Relaxed structures: amorphous Sn39In34W15Zr12 oxide

A learned potential made each cell by melting and quenching, and DFT then relaxed it at 0 K.

A cell of the glass, with its volume free (In12O67Sn13W5Zr4), relaxed in r2SCAN+rVV10:
101
Lattice="10.9965 0 0 0 10.9965 0 0 0 10.9965" pbc="T T T"
O 6.396 10.442 0.313
O 5.359 2.93 0.516
O 4.262 8.127 0.59
Sn 1.846 4.045 0.682
O 3.462 5.316 0.677
O 1.108 0.288 0.756
O 9.644 10.337 0.773
Sn 10.296 1.328 0.94
Sn 6.642 1.359 0.934
O 8.108 7.523 0.885
O 8.437 2.246 1.04
O 1.133 8.335 0.998
O 3.521 0.347 1.128
O 6.307 5.835 1.36
O 0.58 2.807 1.578
O 1.095 5.611 1.835
In 4.946 9.901 1.796
Sn 4.86 4.454 1.902
In 2.696 7.17 1.943
Zr 0.033 9.614 2.243
O 3.136 3.24 2.433
O 5.924 0.649 2.603
Zr 1.957 1.243 2.592
W 7.093 7.081 2.579
O 6.577 8.747 2.646
O 10.789 0.802 2.847
O 9.167 4.549 2.91
O 3.81 8.67 3.024
O 6.164 3.529 3.093
Sn 10.6 5.931 3.099
O 3.661 5.667 3.365
O 10.978 7.861 3.413
O 1.585 10.278 3.391
O 9.261 9.906 3.517
O 8.661 6.941 3.596
O 6.071 6.476 3.914
O 8.333 1.849 4.04
In 5.196 1.973 4.032
O 3.526 0.662 4.052
O 1.451 2.455 4.253
Zr 2.487 4.201 4.336
W 8.504 3.599 4.382
O 0.813 5.449 4.621
Sn 3.145 9.694 4.652
In 9.955 0.64 4.828
Sn 9.398 8.475 4.84
O 2.428 7.833 5.002
In 4.378 6.794 5.152
O 3.909 3.123 5.306
O 9.895 3.584 5.38
O 6.106 0.718 5.46
O 7.257 4.232 5.536
O 4.87 8.926 5.605
O 10.621 9.815 5.742
In 2.451 1.659 5.983
O 10.148 7.162 6.149
Sn 1.149 6.878 6.185
O 2.895 5.571 6.27
O 7.963 8.705 6.265
O 2.581 10.619 6.379
O 0.316 1.129 6.501
O 8.624 1.075 6.685
O 5.749 6.613 6.834
W 6.888 1.03 7.002
Zr 6.126 8.612 7.122
Sn 0.788 10.247 7.329
In 6.821 4.943 7.428
O 6.133 2.62 7.536
O 1.968 3 7.517
O 0.679 5.52 7.595
O 1.374 8.328 7.652
O 6.494 10.58 7.927
In 9.277 8.089 7.956
Sn 2.483 4.797 8.209
O 8.466 6.042 8.239
In 0.188 2.24 8.286
O 9.55 3.569 8.288
O 4.635 8.834 8.56
O 4.3 4.306 8.693
O 10.394 9.729 8.753
O 1.454 0.559 8.915
Sn 10.306 5.318 9.061
O 7.527 8.345 9.155
O 2.712 6.722 9.326
O 4.258 1.006 9.449
Sn 5.271 2.809 9.476
O 6.86 4.26 9.467
O 5.509 6.567 9.731
O 10.339 7.199 9.683
O 7.023 1.665 9.845
O 1.088 4.467 9.84
W 4.165 7.682 9.826
In 0.911 8.507 9.878
O 10.079 1.78 10.021
Sn 8.5 3.067 10.023
O 2.723 9.647 10.059
In 7.56 6.244 10.298
W 2.724 0.527 10.374
O 2.493 2.364 10.687
O 9.198 4.831 10.74
In 8.101 9.396 10.823

A cell of the glass, with its volume free (In12O67Sn13W5Zr4), relaxed in r2SCAN+rVV10:
101
Lattice="11.1003 0 0 0 11.1003 0 0 0 11.1003" pbc="T T T"
O 6.692 5.101 0.138
O 10.944 7.493 0.138
Sn 4.672 4.191 0.185
O 2.248 5.6 0.185
O 10.266 2.39 0.447
In 3.207 7.409 0.567
O 0.527 11.097 0.842
O 5.4 8.361 1.059
In 9.38 8.502 1.061
O 5.319 0.376 1.177
O 6.114 2.925 1.28
O 4.537 5.879 1.341
O 2.864 9.415 1.273
O 0.214 4.645 1.412
Sn 6.481 6.636 1.424
O 3.451 3.299 1.526
O 9.268 10.556 1.71
W 10.379 3.144 2.083
O 8.741 3.803 2.155
O 8.175 7.455 2.299
Sn 2.341 4.665 2.41
In 4.598 9.813 2.494
W 5.697 1.835 2.702
O 2.015 6.588 2.701
O 10.875 8.683 2.737
Sn 0.027 10.641 2.723
O 7.284 1.139 3.042
O 10.187 1.483 3.009
O 0.935 3.271 3.163
O 6.311 6.298 3.426
O 4.455 0.663 3.479
O 1.392 0.308 3.84
O 5.534 3.136 3.918
In 0.436 7.092 3.855
O 9.998 5.575 3.971
O 6.049 9.131 3.994
Sn 7.585 7.898 4.112
O 3.502 4.775 4.263
O 3.474 9.301 4.342
In 8.604 0.432 4.449
Sn 5.479 5.068 4.767
O 8.803 9.401 4.756
In 0.5 2.186 4.965
O 9.577 3.051 4.985
In 3.03 0.099 5.151
O 7.32 4.424 5.332
W 9.09 4.756 5.321
O 2.594 2.056 5.414
O 10.376 0.458 5.494
O 8.262 6.791 5.572
O 0.976 4.303 5.699
Sn 4.891 8.757 5.673
O 6.978 0.693 5.752
O 0.169 7.429 5.83
O 5.203 6.77 5.897
Zr 2.892 3.891 6.066
In 9.385 8.24 6.519
O 4.915 4.334 6.659
O 4.552 10.562 6.725
O 6.711 9.185 6.797
O 9.692 5.04 6.981
In 0.608 5.838 7.089
O 3.534 8.189 7.137
O 1.816 10.907 7.183
O 0.334 2.13 7.302
O 2.662 5.563 7.303
W 6.891 10.957 7.329
Sn 10.828 0.167 7.399
O 10.746 9.328 7.627
O 8.636 11.069 7.713
O 2.793 2.826 8.044
Zr 4.345 6.403 7.968
O 6.085 1.313 8.217
Zr 3.111 9.781 8.23
In 5.685 3.403 8.33
O 9.232 7.384 8.484
O 6.349 6.853 8.57
W 1.305 2.375 8.909
O 7.546 4.069 8.959
O 0.733 6.652 8.978
O 10.95 0.85 9.327
O 6.52 10.255 9.333
O 4.505 4.95 9.415
Sn 8.008 6.036 9.363
Sn 10.864 8.378 9.387
O 0.649 3.914 9.472
O 3.955 7.876 9.636
O 1.543 9.483 9.647
O 3.946 10.802 9.861
In 5.98 8.42 10.001
O 4.975 2.545 10.128
Sn 5.774 0.749 10.347
O 9.574 9.642 10.288
O 2.087 1.585 10.357
O 9.426 5.108 10.51
O 7.825 1.372 10.692
Sn 0.318 5.573 10.7
Zr 9.648 0.408 10.938
O 7.671 7.496 10.9
In 8.023 3.465 11.044
Sn 2.258 10.779 11.044

A cell of the glass, with its volume free (In10O64Sn13W5Zr4), relaxed in r2SCAN+rVV10:
96
Lattice="10.8783 0 0 0 10.8783 0 0 0 10.8783" pbc="T T T"
O 5.013 1.643 0.013
Sn 4.708 7.697 0.017
Zr 9.386 3.506 0.238
In 1.458 6.672 0.247
O 3.867 9.568 0.309
O 10.312 7.02 0.519
O 6.54 7.885 0.809
O 1.462 8.738 0.955
O 9.121 9.3 1.017
W 1.908 10.49 1.047
O 10.645 4.538 1.201
O 0.285 0.241 1.381
O 6.994 0.556 1.409
O 5.148 3.873 1.361
O 2.178 5.24 1.553
Sn 9.023 0.308 1.756
O 7.974 4.733 1.823
O 4.353 6.853 1.855
O 8.997 2.372 2.009
In 5.32 1.722 2.206
Sn 9.967 7.916 2.273
O 2.776 0.243 2.504
O 1.218 2.645 2.503
Sn 3.888 4.956 2.636
Sn 6.255 7.232 2.656
Zr 0.726 4.486 2.985
W 8.178 3.626 3.192
O 8.189 7.45 3.207
O 3.898 2.921 3.307
O 0.184 9.04 3.436
O 6.752 2.634 3.536
O 10.465 6.269 3.479
O 5.118 0.212 3.703
O 5.52 5.611 3.736
O 8.864 10.859 3.671
Sn 2.288 1.813 3.89
O 9.86 3.499 4.054
O 2.462 5.394 4.05
O 5.825 8.554 4.095
O 7.887 4.883 4.61
O 0.805 0.768 4.878
Sn 9.024 6.545 4.894
Sn 10.264 10.139 4.893
O 1.284 3.41 5.135
W 5.344 10.003 5.068
O 3.288 1.326 5.573
Zr 6.001 5.156 5.727
O 3.726 9.588 5.662
In 10.4 2.328 5.756
O 9.537 8.366 5.762
O 7.28 6.867 5.861
Sn 2.317 4.884 6.012
O 4.164 4.212 6.149
O 6.011 0.509 6.206
O 9.375 0.491 6.319
O 10.37 5.92 6.321
O 6.671 3.341 6.358
O 0.878 9.527 6.361
O 6.522 9.07 6.642
In 4.873 2.267 6.697
O 2.03 6.799 6.658
O 4.908 6.802 6.699
Sn 2.284 0.039 6.761
Sn 0.23 7.741 6.911
O 9.473 3.394 7.254
In 7.672 10.646 7.447
W 6.584 7.415 7.605
O 0.929 1.313 7.687
O 6.799 5.523 7.808
O 1.658 4.218 7.879
In 3.426 7.699 7.903
O 3.492 1.437 8.144
Zr 7.607 3.655 8.222
In 10.581 4.931 8.225
O 2.966 9.694 8.219
O 7.954 1.608 8.485
O 5.509 3.151 8.645
O 7.974 7.709 8.673
O 9.415 9.947 8.68
In 10.037 1.041 8.799
O 0.055 7.139 8.804
O 5.327 7.995 8.922
Sn 1.97 2.498 9.066
O 6.258 10.618 9.179
O 8.975 4.712 9.487
In 4.199 10.84 9.578
O 0.103 2.806 9.774
O 3.03 7.043 9.888
In 9.449 8.352 10.002
O 3.25 3.61 10.143
O 5.252 5.543 10.21
O 2.187 0.681 10.416
Sn 7.004 1.153 10.362
W 5.056 3.801 10.36
O 7.134 3.239 10.456
O 9.076 1.193 10.737

A cell of the glass, with its volume free (In12O67Sn13W5Zr4), relaxed in r2SCAN+rVV10:
101
Lattice="10.9065 0 0 0 10.9065 0 0 0 10.9065" pbc="T T T"
O 0.272 0.263 0.208
W 10.372 1.828 0.269
O 6.52 3.147 0.329
O 5.265 5.722 0.351
O 9.202 9.112 0.407
O 4.135 1.56 0.455
O 6.657 8.83 0.531
W 9.237 5.515 0.705
O 10.535 6.695 0.76
O 3.785 8.311 0.784
O 0.849 3.055 1.225
In 3.27 10.504 1.241
Sn 2.86 2.961 1.327
O 7.62 6.323 1.341
Sn 6.061 1.344 1.363
O 1.511 9.108 1.598
In 6.102 4.559 1.909
O 2.719 5.823 1.863
O 7.548 0.17 2.008
O 9.674 1.889 1.954
Sn 8.037 9.048 2.123
W 2.758 7.517 2.181
O 9.294 4.67 2.26
O 2.416 1.172 2.379
O 4.969 10.755 2.44
O 4.208 3.536 2.658
O 6.572 2.644 2.908
In 10.736 3.42 3.14
O 9.452 10.015 3.109
O 8.975 7.512 3.442
In 0.425 9.495 3.429
O 3.889 7.916 3.485
O 5.939 5.59 3.644
O 1.34 7.521 3.564
O 6.62 8.703 3.602
In 8.648 0.93 3.744
O 0.361 0.667 4.046
O 1.752 2.957 4.072
W 2.101 1.042 4.264
O 0.362 5.106 4.285
O 2.487 10.073 4.279
Sn 5.151 2.726 4.39
Sn 7.19 6.879 4.364
Zr 5.304 10.175 4.445
O 4.066 1.064 4.638
O 9.314 2.77 4.561
O 6.596 0.997 4.886
O 8.633 5.561 4.933
Sn 10.307 6.842 4.924
Sn 1.922 4.542 5.461
O 3.234 6.14 5.468
Zr 2.542 8.06 5.465
O 0.417 8.781 5.464
O 3.735 3.596 5.7
O 6.331 3.73 5.682
O 9.146 0.266 5.75
O 4.367 8.94 5.84
Zr 8.278 3.839 5.869
O 1.952 1.322 6.113
O 6.665 9.775 6.141
O 6.213 6.751 6.243
O 0.85 6.375 6.362
O 9.079 7.748 6.392
In 4.881 5.107 6.581
Sn 7.488 0.617 6.809
O 0.824 3.449 7.021
In 10.084 9.701 6.964
Sn 5.843 8.42 7.297
O 8.752 5.068 7.449
O 8.419 2.544 7.617
O 2.529 8.209 7.599
W 1.393 1.753 7.832
O 5.967 1.429 7.875
O 0.631 0.153 7.963
O 3.056 5.303 8.089
Sn 9.041 6.914 8.246
O 8.484 10.462 8.203
Zr 1.461 6.54 8.295
O 3.009 1.872 8.516
O 5.697 4.326 8.495
In 10.027 3.851 8.561
O 4.966 9.6 8.637
O 7.314 8.028 8.723
O 10.486 8.344 8.682
O 10.691 5.765 8.993
O 4.856 7.061 9.132
In 4.537 0.672 9.27
In 6.995 2.695 9.264
O 0.393 2.403 9.383
Sn 3.456 8.564 9.509
Sn 4.265 4.993 9.679
O 8.2 6.025 9.937
O 1.837 7.523 10.084
In 7.875 10.166 10.097
O 2.903 10.382 10.09
O 8.855 1.422 10.292
O 6.328 0.602 10.384
Sn 6.544 7.092 10.51
O 2.888 3.999 10.572
O 9.545 3.889 10.671
In 0.232 8.792 10.729

A cell of the glass, with its volume free (In12O67Sn13W5Zr4), relaxed in r2SCAN+rVV10:
101
Lattice="10.9709 0 0 0 10.9709 0 0 0 10.9709" pbc="T T T"
O 2.024 0.59 0.142
O 10.47 4.897 0.256
O 9.003 7.28 0.549
O 5.113 3.005 0.571
W 7.434 8.116 0.594
O 7.354 10.001 0.705
O 7.726 1.693 0.791
O 1.832 6.024 0.918
Sn 0.516 1.637 1.036
Sn 2.874 10.008 1.113
O 9.905 0.085 1.211
In 3.735 6.749 1.152
O 4.688 10.887 1.294
O 1.858 3.273 1.385
W 0.762 4.746 1.505
O 1.06 9.319 1.463
In 8.417 3.576 1.625
O 5.205 5.455 1.891
O 10.432 3.085 2.064
O 6.697 7.61 2.128
Sn 8.008 0.312 2.246
Sn 4.619 3.509 2.412
O 8.575 5.334 2.845
Sn 10.797 9.86 2.894
O 0.518 0.889 2.974
O 3.716 1.889 3.08
O 6.585 3.642 3.06
O 3.201 9.642 3.062
O 0.374 5.262 3.184
O 3.146 6.97 3.248
O 6.403 0.91 3.286
O 8.791 1.792 3.341
O 8.816 9.81 3.345
O 0.02 7.846 3.355
Zr 6.716 5.856 3.649
Zr 4.528 0.091 3.666
Sn 9.851 6.385 4.013
O 3.775 4.277 4.083
Sn 2.023 8.278 4.219
W 10.575 2.153 4.267
O 8.088 7.269 4.44
O 1.095 3.074 4.586
Zr 7.2 2.45 4.721
O 0.812 9.771 4.719
O 5.605 9.828 4.881
In 3.081 2.58 5.104
O 9.278 3.251 5.108
In 3.547 6.003 5.138
O 5.539 6.767 5.076
In 7.687 9.266 5.126
O 3.24 0.512 5.308
O 7.203 4.648 5.357
O 10.66 0.92 5.472
O 5.295 2.342 5.531
O 7.891 0.493 5.597
O 1.552 6.674 5.561
O 9.951 5.743 5.936
O 3.113 8.805 5.905
O 9.441 8.912 6.461
In 1.708 10.574 6.451
Sn 8.641 4.37 6.826
Sn 4.85 9.566 6.778
O 6.765 8.585 6.893
O 7.163 2.699 7.016
O 4.328 5.432 7.003
Sn 6.02 6.673 7.084
O 3.576 2.692 7.244
O 1.48 4.2 7.207
Sn 0.55 5.985 7.212
O 5.712 0.423 7.25
Sn 8.292 0.97 7.439
W 5.332 2.22 7.54
O 9.523 2.553 7.551
O 1.255 1.212 7.734
O 7.571 5.71 8.006
O 4.697 7.916 8.031
W 9.999 8.997 8.131
O 0.862 9.167 8.065
O 3.287 10.21 8.148
O 9.841 10.927 8.219
O 10.18 4.704 8.389
Sn 0.322 2.875 8.458
O 10.234 7.162 8.503
Zr 3.231 4.604 8.569
O 2.008 6.375 8.565
O 5.423 3.746 8.663
In 2.841 8.24 8.884
O 7.428 0.894 9.237
In 2.699 1.081 9.189
O 4.692 1.432 9.266
O 2.057 3.161 9.532
O 8.888 9.102 9.615
In 9.133 5.854 9.841
O 10.571 1.926 10.218
O 4.024 5.608 10.198
In 9.085 0.295 10.287
O 6.448 7.292 10.365
In 5.839 4.749 10.557
In 5.845 1.105 10.935
O 7.815 4.588 10.857
O 3.401 8.46 10.935

A cell of the glass, with its volume free (In10O64Sn13W5Zr4), relaxed in r2SCAN+rVV10:
96
Lattice="10.7649 0 0 0 10.7649 0 0 0 10.7649" pbc="T T T"
O 5.196 6.381 0.132
In 0.915 7.234 0.233
O 10.488 2.297 0.32
O 9.007 4.569 0.348
In 6.962 9.4 0.362
O 5.701 0.456 0.477
Zr 1.582 1.626 0.455
O 6.285 4.092 0.49
O 7.768 2.11 0.663
Sn 3.945 9.976 0.701
W 6.006 2.202 1.071
O 7.75 7.649 1.103
O 2.186 5.835 1.303
In 7.434 5.665 1.416
O 3.263 0.824 1.687
Sn 9.292 2.982 1.747
O 10.76 8.18 1.715
O 2.966 8.572 1.774
O 0.686 0.133 1.899
O 2.012 2.933 1.869
In 4.123 6.497 1.879
O 8.009 10.118 2.158
O 4.814 3.212 2.284
O 5.356 9.257 2.303
Sn 9.014 8.359 2.533
O 6.383 1.537 2.826
Sn 1.57 4.708 2.782
O 7.894 3.879 2.937
O 10.457 4.17 2.868
O 5.922 5.723 2.951
O 8.855 6.402 3.042
O 9.662 1.606 3.273
Sn 3.451 1.99 3.371
W 0.205 0.43 3.558
Sn 3.684 8.991 3.638
Sn 6.525 10.372 3.583
O 3.693 6.957 3.903
Zr 6.193 3.737 4.03
O 4.298 0.164 4.148
O 2.763 3.879 4.093
O 0.833 6.105 4.103
O 10.266 9.576 4.125
O 1.702 1.192 4.203
O 7.771 8.587 4.236
Zr 9.677 5.352 4.478
In 6.264 7.041 4.584
O 4.741 2.545 4.917
O 5.353 8.871 5.028
O 7.355 0.379 5.21
O 2.431 9.112 5.172
O 9.937 3.479 5.504
O 7.922 6.009 5.523
In 2.011 7.099 5.55
O 5.461 5.236 5.559
In 8.848 9.746 5.741
O 10.393 0.811 5.934
O 7.154 3.342 5.862
In 3.7 4.073 5.932
In 4.246 10.151 6.312
O 10.499 5.96 6.36
W 10.56 2.427 6.757
O 1.569 2.863 6.775
O 2.491 5.499 6.784
In 7.086 1.561 6.956
Sn 6.999 5.068 7.034
O 9.206 8.219 7.17
O 1.049 7.906 7.34
O 2.684 0.32 7.4
O 5.309 0.738 7.634
O 8.302 10.603 7.601
O 3.743 8.518 7.681
O 8.932 2.27 7.831
O 4.06 3.444 7.921
W 10.251 6.87 7.906
O 8.731 5.582 8.258
O 5.675 6.027 8.296
O 10.73 3.591 8.423
Zr 1.905 4.403 8.43
Sn 1.95 9.444 8.404
O 6.902 3.687 8.616
Sn 3.746 1.55 8.68
O 0.153 10.278 8.677
W 9.085 9.663 9.004
O 0.615 5.923 9.178
Sn 8.908 3.771 9.296
Sn 4.307 7.351 9.253
O 7.635 8.601 9.254
O 2.19 2.629 9.549
O 3.338 5.454 9.484
O 10.124 7.999 9.508
Sn 5.149 4.47 9.613
O 2.444 8.162 9.929
O 2.806 0.107 10.004
O 4.792 2.493 10.245
O 5.08 8.985 10.179
O 8.794 10.654 10.414
